Relaxed structures from a DFT study of an adlayer of iPr-dad on Ni(111)

They can include metastable forms and reference structures, such as a clean host or a free molecule. Learned potentials proposed many of the starting structures, and made any amorphous part.

A slab (C16H32N4Ni100, net moment 62.6 μB), relaxed in rev-vdW-DF2 with the first 50 atoms held:
152
Lattice="12.3637 0 0 -6.1818 10.7072 0 0 0 27.5" pbc="T T F"
Ni 0 0 6
Ni 2.473 0 6
Ni 4.946 0 6
Ni 7.418 0 6
Ni 9.891 0 6
Ni -1.236 2.141 6
Ni 1.236 2.141 6
Ni 3.709 2.141 6
Ni 6.182 2.141 6
Ni 8.655 2.141 6
Ni -2.473 4.283 6
Ni 0 4.283 6
Ni 2.473 4.283 6
Ni 4.946 4.283 6
Ni 7.418 4.283 6
Ni -3.709 6.424 6
Ni -1.236 6.424 6
Ni 1.236 6.424 6
Ni 3.709 6.424 6
Ni 6.182 6.424 6
Ni -4.946 8.566 6
Ni -2.473 8.566 6
Ni 0 8.566 6
Ni 2.473 8.566 6
Ni 4.946 8.566 6
Ni 0 1.428 8.019
Ni 2.473 1.428 8.019
Ni 4.946 1.428 8.019
Ni 7.418 1.428 8.019
Ni 9.891 1.428 8.019
Ni -1.236 3.569 8.019
Ni 1.236 3.569 8.019
Ni 3.709 3.569 8.019
Ni 6.182 3.569 8.019
Ni 8.655 3.569 8.019
Ni -2.473 5.71 8.019
Ni 0 5.71 8.019
Ni 2.473 5.71 8.019
Ni 4.946 5.71 8.019
Ni 7.418 5.71 8.019
Ni -3.709 7.852 8.019
Ni -1.236 7.852 8.019
Ni 1.236 7.852 8.019
Ni 3.709 7.852 8.019
Ni 6.182 7.852 8.019
Ni -4.946 9.993 8.019
Ni -2.473 9.993 8.019
Ni 0 9.993 8.019
Ni 2.473 9.993 8.019
Ni 4.946 9.993 8.019
Ni 1.244 0.72 10.028
Ni 3.707 0.713 10.042
Ni 6.182 0.733 10.045
Ni 8.657 0.732 10.029
Ni 11.126 0.72 10.012
Ni 0.02 2.849 10.043
Ni 7.42 2.868 10.045
Ni -1.241 4.983 10.036
Ni 3.689 4.988 10.034
Ni 6.171 5 10.018
Ni 8.648 4.989 10.046
Ni -2.488 7.134 10.038
Ni -0.003 7.133 10.007
Ni 2.467 7.138 10.008
Ni 4.946 7.137 10.013
Ni -1.238 9.279 10.025
Ni 1.235 9.28 10.014
Ni 3.708 9.281 10.021
Ni 6.187 9.269 10.019
Ni 4.963 2.842 10.067
Ni 2.491 2.856 10.076
Ni 9.887 2.867 10.057
Ni 1.252 4.98 10.052
Ni 7.439 7.125 10.055
Ni -3.709 9.3 10.057
Ni 11.128 2.133 12.003
Ni 0.002 4.279 12.01
Ni 4.891 4.31 11.984
Ni 1.227 6.445 11.995
Ni -1.191 6.457 11.983
Ni 3.696 6.459 11.988
Ni 6.13 6.478 12.012
Ni -2.479 8.581 12.02
Ni 0.004 8.556 12.025
Ni 2.471 8.559 12.02
Ni 4.929 8.567 12.028
Ni 7.417 8.553 12.022
Ni 1.244 10.639 11.986
Ni -1.215 10.668 12.015
Ni 3.713 10.682 12.005
Ni 6.13 10.665 11.984
Ni 2.426 0.004 12.144
Ni 1.203 2.128 12.096
Ni 3.813 2.089 12.105
Ni 8.704 2.127 12.081
Ni -2.444 4.274 12.114
Ni 7.274 4.361 12.086
Ni -3.675 6.404 12.139
Ni 6.266 2.106 12.167
Ni 2.45 4.302 12.188
N 1.913 1.201 13.599
N 7.651 2.264 13.649
N 9.214 5.178 13.644
C 3.199 1.735 13.977
C 7.211 3.557 13.966
C 7.887 4.839 13.952
N 2.844 4.184 14.065
H 3.013 6.247 14.136
H 7.564 0.256 14.185
H 0.114 0.355 14.192
H -1.362 6.012 14.265
H 3.794 1.006 14.545
C 3.347 3.074 14.54
H 6.277 3.607 14.543
H 7.326 5.595 14.522
H -3.052 7.778 14.559
C 1.027 0.727 14.708
H 9.852 1.117 14.661
C 7.685 1.222 14.724
C -2.324 5.751 14.752
H -4.32 9.445 14.792
C 2.916 5.425 14.878
H 0.756 5.56 14.874
H 0.246 2.724 15.017
H 5.577 1.359 15.224
H -1.656 3.778 15.348
H 5.054 5.355 15.277
C 9.048 1.202 15.411
H 3.98 3.13 15.44
C -2.901 7.028 15.351
C -4.554 10.267 15.482
C 0.617 1.88 15.617
C 1.583 5.623 15.597
C 6.55 1.34 15.733
C -2.07 4.684 15.81
C 4.111 5.527 15.82
H -3.86 6.857 15.867
H 9.207 2.117 15.999
H -3.635 10.556 16.017
H 9.108 0.336 16.089
H 1.554 6.615 16.074
H -2.193 7.441 16.087
H 1.464 2.23 16.229
H 4.144 6.548 16.227
H -5.278 9.904 16.227
H -0.18 1.551 16.302
H 9.356 4.421 16.326
H 6.568 0.464 16.399
H 6.648 2.24 16.361
H 1.436 4.851 16.37
H -1.359 5.055 16.563
H 4.051 4.833 16.673

A slab (C16H32N4Ni100, net moment 61.9 μB), relaxed in rev-vdW-DF2 with the first 50 atoms held:
152
Lattice="12.3637 0 0 -6.1818 10.7072 0 0 0 27.5" pbc="T T F"
Ni 0 0 6
Ni 2.473 0 6
Ni 4.946 0 6
Ni 7.418 0 6
Ni 9.891 0 6
Ni -1.236 2.141 6
Ni 1.236 2.141 6
Ni 3.709 2.141 6
Ni 6.182 2.141 6
Ni 8.655 2.141 6
Ni -2.473 4.283 6
Ni 0 4.283 6
Ni 2.473 4.283 6
Ni 4.946 4.283 6
Ni 7.418 4.283 6
Ni -3.709 6.424 6
Ni -1.236 6.424 6
Ni 1.236 6.424 6
Ni 3.709 6.424 6
Ni 6.182 6.424 6
Ni -4.946 8.566 6
Ni -2.473 8.566 6
Ni 0 8.566 6
Ni 2.473 8.566 6
Ni 4.946 8.566 6
Ni 0 1.428 8.019
Ni 2.473 1.428 8.019
Ni 4.946 1.428 8.019
Ni 7.418 1.428 8.019
Ni 9.891 1.428 8.019
Ni -1.236 3.569 8.019
Ni 1.236 3.569 8.019
Ni 3.709 3.569 8.019
Ni 6.182 3.569 8.019
Ni 8.655 3.569 8.019
Ni -2.473 5.71 8.019
Ni 0 5.71 8.019
Ni 2.473 5.71 8.019
Ni 4.946 5.71 8.019
Ni 7.418 5.71 8.019
Ni -3.709 7.852 8.019
Ni -1.236 7.852 8.019
Ni 1.236 7.852 8.019
Ni 3.709 7.852 8.019
Ni 6.182 7.852 8.019
Ni -4.946 9.993 8.019
Ni -2.473 9.993 8.019
Ni 0 9.993 8.019
Ni 2.473 9.993 8.019
Ni 4.946 9.993 8.019
Ni 1.232 0.718 10.017
Ni 3.721 0.711 10.035
Ni 8.65 0.717 10.01
Ni 11.131 0.718 10.007
Ni 2.469 2.831 10.046
Ni 7.409 2.851 10.016
Ni 9.89 2.863 10.023
Ni -1.236 5.002 10.02
Ni 1.239 4.99 10.015
Ni 3.711 4.987 10.042
Ni 6.175 5 10.035
Ni 8.658 5.011 10.016
Ni -0.002 7.139 10.012
Ni 2.475 7.138 10.044
Ni -3.714 9.281 10.026
Ni -1.233 9.285 10.04
Ni 3.718 9.269 10.032
Ni 6.17 9.268 10.047
Ni 6.167 0.702 10.056
Ni 0.018 2.845 10.052
Ni 4.933 2.872 10.08
Ni 4.933 7.124 10.064
Ni 7.398 7.131 10.05
Ni -2.476 7.172 10.052
Ni 1.267 9.27 10.053
Ni 2.419 0.001 12.005
Ni 7.455 0.013 12.018
Ni 12.331 0.009 11.994
Ni 9.887 0.063 11.979
Ni 6.209 2.134 12.024
Ni 8.66 2.151 12.023
Ni 11.102 2.159 12.01
Ni 2.417 4.237 11.988
Ni -2.468 4.294 12.022
Ni -0.028 4.288 12.016
Ni 7.479 4.259 11.983
Ni -3.676 6.443 12.015
Ni -1.246 6.426 12.019
Ni 1.168 6.398 12.007
Ni 0.076 8.531 11.993
Ni 7.419 8.555 12.004
Ni 3.741 2.149 12.072
Ni 3.558 6.33 12.103
Ni 6.237 6.427 12.114
Ni -2.436 8.595 12.145
Ni 2.537 8.589 12.148
Ni 4.985 8.586 12.098
Ni -1.142 10.673 12.136
Ni 1.181 2.136 12.194
Ni 4.999 4.306 12.15
N 5.519 5.548 13.646
N 3.886 8.426 13.64
N -2.014 9.795 13.645
C 2.73 1.122 13.745
H 3.689 1.718 13.923
C -3.276 10.384 13.885
N 1.514 1.731 14.026
C 4.199 5.875 13.99
C 3.487 7.128 13.99
H 3.926 10.439 14.148
H 7.273 4.577 14.189
H -0.216 3.85 14.283
H -0.395 8.74 14.385
H -3.986 9.859 14.536
H 3.66 5.112 14.569
H 2.549 7.057 14.561
H 2.242 3.614 14.679
C 6.382 4.968 14.725
H -2.387 7.299 14.748
C 3.85 9.479 14.704
H 5.4 3.031 14.759
C -1.312 9.187 14.815
H 1.689 9.557 14.801
C 1.552 2.808 15.028
H 5.994 9.362 14.995
H 7.287 6.902 15.099
C 0.165 3.403 15.22
H 5.837 0.369 15.295
H -0.548 2.619 15.527
C 5.74 3.801 15.471
C -2.112 8.071 15.485
C 2.545 9.504 15.491
C 5.077 9.366 15.603
C 6.845 6.072 15.67
C -0.919 10.285 15.802
H 0.184 4.192 15.988
H -3.03 8.451 15.961
H 6.486 3.344 16.138
H 4.888 4.118 16.093
H 2.432 8.622 16.143
H 2.525 10.398 16.132
H 5.042 8.444 16.202
H 4.367 0.028 16.258
H 3.117 1.889 16.256
H 6 6.459 16.262
H -1.501 7.601 16.27
H 5.116 10.225 16.291
C 2.085 2.254 16.355
H 7.601 5.679 16.367
H -0.302 9.866 16.611
H 1.452 1.419 16.696
H 2.073 3.039 17.126

A slab (C24H48N6Ni100, net moment 61.6 μB), relaxed in rev-vdW-DF2 with the first 50 atoms held:
178
Lattice="12.3637 0 0 -6.1818 10.7072 0 0 0 27.5" pbc="T T F"
Ni 0 0 6
Ni 2.473 0 6
Ni 4.946 0 6
Ni 7.418 0 6
Ni 9.891 0 6
Ni -1.236 2.141 6
Ni 1.236 2.141 6
Ni 3.709 2.141 6
Ni 6.182 2.141 6
Ni 8.655 2.141 6
Ni -2.473 4.283 6
Ni 0 4.283 6
Ni 2.473 4.283 6
Ni 4.946 4.283 6
Ni 7.418 4.283 6
Ni -3.709 6.424 6
Ni -1.236 6.424 6
Ni 1.236 6.424 6
Ni 3.709 6.424 6
Ni 6.182 6.424 6
Ni -4.946 8.566 6
Ni -2.473 8.566 6
Ni 0 8.566 6
Ni 2.473 8.566 6
Ni 4.946 8.566 6
Ni 0 1.428 8.019
Ni 2.473 1.428 8.019
Ni 4.946 1.428 8.019
Ni 7.418 1.428 8.019
Ni 9.891 1.428 8.019
Ni -1.236 3.569 8.019
Ni 1.236 3.569 8.019
Ni 3.709 3.569 8.019
Ni 6.182 3.569 8.019
Ni 8.655 3.569 8.019
Ni -2.473 5.71 8.019
Ni 0 5.71 8.019
Ni 2.473 5.71 8.019
Ni 4.946 5.71 8.019
Ni 7.418 5.71 8.019
Ni -3.709 7.852 8.019
Ni -1.236 7.852 8.019
Ni 1.236 7.852 8.019
Ni 3.709 7.852 8.019
Ni 6.182 7.852 8.019
Ni -4.946 9.993 8.019
Ni -2.473 9.993 8.019
Ni 0 9.993 8.019
Ni 2.473 9.993 8.019
Ni 4.946 9.993 8.019
Ni 1.222 0.717 10.027
Ni 3.727 0.726 10.038
Ni 11.121 0.694 9.991
Ni 7.42 2.84 10.021
Ni 0.008 2.876 9.998
Ni 9.88 2.862 9.986
Ni -1.236 5.001 10.023
Ni 6.166 4.983 10.039
Ni 8.666 4.995 10.031
Ni 0.024 7.117 10.029
Ni 4.937 7.134 10.006
Ni 7.415 7.135 10.001
Ni -2.47 7.171 10.041
Ni -3.695 9.282 10.022
Ni -1.237 9.286 10.03
Ni 1.247 9.286 10.019
Ni 6.185 9.29 10.02
Ni 6.18 0.693 10.091
Ni 8.674 0.695 10.076
Ni 2.477 2.881 10.052
Ni 4.95 2.88 10.069
Ni 1.228 4.99 10.09
Ni 3.713 4.998 10.079
Ni 2.455 7.159 10.078
Ni 3.694 9.277 10.076
Ni -1.232 2.139 11.89
Ni 2.434 0.033 11.958
Ni 6.196 2.145 12.023
Ni 1.246 2.166 11.991
Ni 3.706 2.17 12.015
Ni 8.651 2.162 12.006
Ni 7.431 4.285 11.987
Ni 6.205 6.428 11.984
Ni 8.629 6.437 11.995
Ni -1.259 6.456 11.972
Ni 3.729 6.506 12.038
Ni 0.023 8.509 11.96
Ni 4.982 8.534 11.981
Ni 7.416 8.551 11.98
Ni 7.472 0.027 12.122
Ni -2.497 4.328 12.07
Ni -0.104 4.3 12.144
Ni 2.452 4.285 12.149
Ni -2.497 8.558 12.148
Ni 6.195 10.681 12.102
Ni 4.93 0.012 12.18
Ni 1.211 6.362 12.176
Ni 2.466 8.63 12.219
Ni 3.807 10.693 12.161
Ni 4.994 4.274 12.277
C -0.703 1.659 13.737
C 10.549 2.598 13.716
N -1.564 3.978 13.741
N 2.084 5.409 13.671
N -2.079 9.586 13.742
N 1.611 9.644 13.716
N 11.407 0.277 13.772
C 0.33 9.004 13.794
C 3.206 6.29 13.911
C -0.783 9.941 13.983
H 9.594 2.244 14.146
H -3.982 10.341 14.068
H 0.236 2.019 14.193
N 5.146 4.788 14.158
H -2.398 6.645 14.159
H 6.033 8.343 14.211
H 6.958 3.822 14.432
H 2.886 7.226 14.391
H 0.275 8.078 14.395
H 7.53 1.482 14.528
H 2.163 2.856 14.491
H 5.574 0.088 14.641
H 0.413 4.619 14.595
C 4.41 5.788 14.555
C -3.095 10.102 14.695
H 3.233 10.408 14.713
H 3.839 1.429 14.781
H 9.083 4.485 14.806
C -2.192 4.624 14.927
C 1.442 4.85 14.902
H -0.818 6.297 14.888
H 7.371 6.255 14.871
H 4.433 8.668 14.915
C -1.894 6.105 14.98
C 5.507 8.864 15.033
C 2.185 10.212 14.97
C 5.785 10.35 15
H -5.489 10.504 14.961
C 6.259 4.396 15.071
H -3.88 8.121 15.129
C 2.093 3.549 15.344
C 7.749 0.844 15.401
H 4.728 6.351 15.445
C 3.487 0.641 15.464
H 3.107 3.712 15.731
C 7.007 5.587 15.668
C -3.463 8.983 15.664
H 5.218 2.615 15.772
H 0.982 6.796 15.807
H -2.242 6.527 15.933
H 6.826 0.706 15.983
H 2.608 1.02 16.003
H 2.633 8.31 15.986
H 5.845 8.431 15.987
H 8.455 1.378 16.061
H 1.495 3.08 16.146
C 1.418 5.827 16.075
H 4.263 0.428 16.218
C 5.745 3.484 16.182
C -1.791 3.931 16.237
H 7.865 5.221 16.246
H -2.565 8.663 16.216
C 2.11 9.257 16.163
C 11.512 0.336 16.294
H -0.536 1.386 16.314
H 10.216 2.894 16.272
H 10.425 0.3 16.436
H -0.701 3.922 16.378
H 6.387 6.166 16.368
H 1.063 9.033 16.422
H -4.201 9.342 16.397
H 2.429 6.002 16.476
H 6.588 3.125 16.792
H 5.056 4.034 16.844
H 0.813 5.403 16.891
H 2.568 9.731 17.045
H -2.237 4.469 17.089
H 5.799 10.536 17.152

A slab (C24H48N6Ni100, net moment 61 μB), relaxed in rev-vdW-DF2 with the first 50 atoms held:
178
Lattice="12.3637 0 0 -6.1818 10.7072 0 0 0 27.5" pbc="T T F"
Ni 0 0 6
Ni 2.473 0 6
Ni 4.946 0 6
Ni 7.418 0 6
Ni 9.891 0 6
Ni -1.236 2.141 6
Ni 1.236 2.141 6
Ni 3.709 2.141 6
Ni 6.182 2.141 6
Ni 8.655 2.141 6
Ni -2.473 4.283 6
Ni 0 4.283 6
Ni 2.473 4.283 6
Ni 4.946 4.283 6
Ni 7.418 4.283 6
Ni -3.709 6.424 6
Ni -1.236 6.424 6
Ni 1.236 6.424 6
Ni 3.709 6.424 6
Ni 6.182 6.424 6
Ni -4.946 8.566 6
Ni -2.473 8.566 6
Ni 0 8.566 6
Ni 2.473 8.566 6
Ni 4.946 8.566 6
Ni 0 1.428 8.019
Ni 2.473 1.428 8.019
Ni 4.946 1.428 8.019
Ni 7.418 1.428 8.019
Ni 9.891 1.428 8.019
Ni -1.236 3.569 8.019
Ni 1.236 3.569 8.019
Ni 3.709 3.569 8.019
Ni 6.182 3.569 8.019
Ni 8.655 3.569 8.019
Ni -2.473 5.71 8.019
Ni 0 5.71 8.019
Ni 2.473 5.71 8.019
Ni 4.946 5.71 8.019
Ni 7.418 5.71 8.019
Ni -3.709 7.852 8.019
Ni -1.236 7.852 8.019
Ni 1.236 7.852 8.019
Ni 3.709 7.852 8.019
Ni 6.182 7.852 8.019
Ni -4.946 9.993 8.019
Ni -2.473 9.993 8.019
Ni 0 9.993 8.019
Ni 2.473 9.993 8.019
Ni 4.946 9.993 8.019
Ni 1.22 0.713 10.034
Ni 3.717 0.714 10.036
Ni 11.123 0.705 10.003
Ni 7.421 2.838 10.006
Ni 0.012 2.88 9.999
Ni 4.945 2.858 10.033
Ni 9.881 2.871 9.984
Ni -1.223 5.004 10.025
Ni 6.173 4.992 10.012
Ni 8.675 5.002 10.024
Ni 0.017 7.133 9.991
Ni 7.386 7.125 10.041
Ni -2.481 7.174 10.037
Ni -3.71 9.273 10.034
Ni -1.249 9.285 10.023
Ni 1.257 9.287 10.01
Ni 6.177 9.29 10.033
Ni 6.181 0.68 10.078
Ni 8.678 0.698 10.069
Ni 2.473 2.873 10.052
Ni 1.241 4.977 10.108
Ni 3.701 4.997 10.08
Ni 4.937 7.123 10.05
Ni 2.489 7.159 10.084
Ni 3.703 9.284 10.079
Ni -1.236 2.184 11.897
Ni 0.02 8.54 11.94
Ni 2.426 0.024 11.977
Ni 3.708 2.143 12.005
Ni 6.204 2.114 11.998
Ni 1.235 2.164 11.993
Ni 8.661 2.163 11.993
Ni 7.478 4.257 11.956
Ni -3.721 6.449 11.992
Ni 1.216 6.443 12
Ni -1.251 6.487 11.959
Ni 4.965 8.539 11.992
Ni 7.398 8.545 11.997
Ni 7.487 0.04 12.117
Ni 5.005 4.198 12.075
Ni -2.469 4.354 12.071
Ni 6.188 10.693 12.126
Ni 4.927 0.011 12.169
Ni 9.995 0.013 12.178
Ni 2.446 4.261 12.225
Ni -0.053 4.365 12.196
Ni 6.207 6.354 12.15
Ni 3.662 6.483 12.168
Ni -2.504 8.576 12.171
Ni 2.471 8.632 12.219
N 5.598 5.181 13.595
C -0.681 1.763 13.729
C 10.599 2.734 13.739
N -1.446 4.104 13.716
N 1.656 9.65 13.695
N 11.418 0.384 13.796
C 0.383 9 13.769
N -2.031 9.567 13.78
C 4.624 6.148 13.9
C -0.726 9.945 13.94
H 0.278 2.112 14.145
N 2.666 4.617 14.064
C 3.216 5.859 14.104
H 9.644 2.421 14.194
H 7.295 4.155 14.214
H -1.576 6.91 14.154
H 6.115 8.527 14.293
H -3.764 10.617 14.338
H 0.337 8.09 14.388
H 4.962 6.998 14.488
H 5.657 0.111 14.565
H 7.63 1.452 14.602
H -4.063 8.158 14.588
H 2.314 2.168 14.701
H 5.277 2.797 14.745
C 6.421 4.634 14.709
H 9.345 5.101 14.718
H 2.703 6.647 14.672
H 3.278 10.363 14.726
H 0.734 4.194 14.775
H -0.134 6.063 14.767
C -2.984 10.006 14.837
C -1.945 4.898 14.884
C -1.208 6.221 14.936
H 4.474 8.826 14.915
C 2.231 10.153 14.972
H -5.482 10.691 15.028
H 7.456 6.492 15.126
C 5.538 9.024 15.093
C 5.793 10.509 15.05
C 1.766 4.214 15.166
C -3.619 8.745 15.405
C 7.804 0.773 15.454
C 5.637 3.561 15.452
C 2.144 2.797 15.589
H 4.275 1.038 15.654
C 6.925 5.702 15.669
H 2.62 8.17 15.825
H -1.345 6.712 15.912
H -2.854 8.132 15.901
C 3.82 0.095 15.979
H 6.858 0.631 15.996
H 4.766 4.011 15.952
H 5.821 8.592 16.064
H -4.39 8.996 16.146
C 2.148 9.123 16.1
H 8.5 1.261 16.157
H 1.353 2.349 16.211
H 3.069 2.811 16.179
H 6.271 3.088 16.218
H 9.941 3.224 16.224
C -1.814 4.139 16.208
H 1.415 6.129 16.227
H 6.097 6.154 16.238
C 11.456 0.491 16.32
H -0.768 1.577 16.276
H -0.77 3.864 16.415
C 1.825 5.125 16.398
H 7.615 5.248 16.396
H 1.101 8.923 16.38
H 10.394 0.288 16.504
H -1.6 10.2 16.503
H 3.03 0.34 16.704
H 2.862 5.233 16.755
H -2.162 4.786 17.028
H 2.66 9.503 16.997
H 12.024 0.112 17.185
H 1.239 4.668 17.209

A slab (C24H48N6Ni100, net moment 61.1 μB), relaxed in rev-vdW-DF2 with the first 50 atoms held:
178
Lattice="12.3637 0 0 -6.1818 10.7072 0 0 0 27.5" pbc="T T F"
Ni 0 0 6
Ni 2.473 0 6
Ni 4.946 0 6
Ni 7.418 0 6
Ni 9.891 0 6
Ni -1.236 2.141 6
Ni 1.236 2.141 6
Ni 3.709 2.141 6
Ni 6.182 2.141 6
Ni 8.655 2.141 6
Ni -2.473 4.283 6
Ni 0 4.283 6
Ni 2.473 4.283 6
Ni 4.946 4.283 6
Ni 7.418 4.283 6
Ni -3.709 6.424 6
Ni -1.236 6.424 6
Ni 1.236 6.424 6
Ni 3.709 6.424 6
Ni 6.182 6.424 6
Ni -4.946 8.566 6
Ni -2.473 8.566 6
Ni 0 8.566 6
Ni 2.473 8.566 6
Ni 4.946 8.566 6
Ni 0 1.428 8.019
Ni 2.473 1.428 8.019
Ni 4.946 1.428 8.019
Ni 7.418 1.428 8.019
Ni 9.891 1.428 8.019
Ni -1.236 3.569 8.019
Ni 1.236 3.569 8.019
Ni 3.709 3.569 8.019
Ni 6.182 3.569 8.019
Ni 8.655 3.569 8.019
Ni -2.473 5.71 8.019
Ni 0 5.71 8.019
Ni 2.473 5.71 8.019
Ni 4.946 5.71 8.019
Ni 7.418 5.71 8.019
Ni -3.709 7.852 8.019
Ni -1.236 7.852 8.019
Ni 1.236 7.852 8.019
Ni 3.709 7.852 8.019
Ni 6.182 7.852 8.019
Ni -4.946 9.993 8.019
Ni -2.473 9.993 8.019
Ni 0 9.993 8.019
Ni 2.473 9.993 8.019
Ni 4.946 9.993 8.019
Ni 1.227 0.725 10.009
Ni 6.155 0.706 10.042
Ni 8.639 0.727 10.015
Ni 11.119 0.721 9.999
Ni 0.018 2.849 10.041
Ni 2.48 2.845 10.039
Ni 4.927 2.832 10.048
Ni -1.247 5.005 10.037
Ni 1.238 5.001 9.996
Ni 3.721 5.007 10.004
Ni 6.191 4.99 10.047
Ni 8.644 4.991 10.028
Ni -0.014 7.12 10.027
Ni 7.424 7.123 10.022
Ni 2.488 7.154 10.029
Ni -3.706 9.259 10.012
Ni -1.239 9.292 10.038
Ni 1.249 9.264 9.996
Ni 3.724 9.285 10.049
Ni 6.167 9.272 10.041
Ni 3.696 0.705 10.056
Ni 7.43 2.853 10.116
Ni 9.87 2.857 10.058
Ni -2.45 7.161 10.053
Ni 4.988 7.155 10.118
Ni 12.316 0.014 11.973
Ni 9.929 0.068 11.997
Ni 6.142 2.111 12.021
Ni -1.187 2.184 11.983
Ni 0.022 4.298 11.986
Ni 2.462 4.337 11.975
Ni 4.896 4.256 11.983
Ni 9.878 4.262 12.023
Ni 1.253 6.418 11.995
Ni 3.711 6.408 12.003
Ni -3.664 6.489 12.001
Ni 0.022 8.513 11.954
Ni 7.363 8.521 11.97
Ni -3.859 10.625 11.995
Ni 1.161 10.648 11.96
Ni 2.481 8.54 12.09
Ni -2.425 8.63 12.136
Ni 4.933 0.01 12.157
Ni 3.689 2.147 12.155
Ni 1.262 2.206 12.157
Ni 7.365 4.208 12.154
Ni -1.194 6.434 12.191
Ni 6.211 6.352 12.195
Ni 8.623 2.077 12.258
Ni 4.943 8.56 12.267
C 2.358 10.21 13.555
N 9.229 0.74 13.669
N 2.508 1.916 13.678
N 7.117 5.379 13.702
C -2.769 5.617 13.727
N -1.999 9.89 13.727
C 2.041 0.597 13.835
H 9.59 4.487 13.848
H 1.257 10.275 13.784
C 8.263 6.194 13.868
C -3.372 10.08 13.877
N -1.613 6.308 14.058
N 4.273 8.755 14.074
C 2.926 8.94 14.055
H -1.236 2.593 14.178
H 4.921 3.789 14.195
H 1.13 6.434 14.201
H 1.061 0.492 14.326
H 4.468 5.509 14.287
H -3.92 9.267 14.373
H -0.518 4.571 14.487
H 8.152 7.053 14.548
H -0.617 8.55 14.494
H 2.821 3.722 14.638
H 5.478 7.209 14.687
H 2.291 8.365 14.742
C 5.013 4.707 14.809
H 10.871 0.228 14.877
H 6.175 0.459 14.856
C 10.006 0.91 14.924
C 2.573 2.695 14.946
C -1.248 9.352 14.907
C 10.476 2.329 15.032
H 7.184 2.983 14.983
H 9.61 2.998 15.018
C 6.47 5.026 14.992
C -0.719 5.558 14.958
H 0.477 3.14 15.066
H 6.576 9.402 15.122
C 0.618 6.247 15.166
C 4.913 8.014 15.176
H 4.608 2.019 15.32
H -2.711 7.893 15.638
C -0.344 10.402 15.57
C 1.261 2.736 15.706
C 7.177 3.85 15.665
H 6.581 5.907 15.656
H 0.495 7.207 15.692
C 3.65 2.101 15.842
H 4.537 4.522 15.78
H 1.273 5.607 15.776
H 3.233 6.729 15.764
H 8.213 4.101 15.926
C 5.949 8.904 15.874
H -1.336 2.482 15.967
C -2.144 8.76 15.993
H 0.536 9.897 15.996
H 0.957 1.739 16.064
C 9.17 0.574 16.163
H 3.338 1.094 16.16
H 8.271 1.207 16.207
H -2.395 4.936 16.24
C 3.965 7.412 16.212
H 2.673 10.232 16.19
C -1.377 5.336 16.329
H 5.327 0.206 16.396
H -2.834 9.517 16.399
H 6.598 8.294 16.524
H 5.468 9.673 16.499
H 1.369 3.383 16.591
H 6.655 3.573 16.595
H 3.784 2.708 16.752
H 3.423 8.196 16.764
H -1.504 8.427 16.824
H -0.782 4.623 16.92
H -1.43 6.278 16.89
H 4.554 6.841 16.946
H 9.77 0.769 17.066
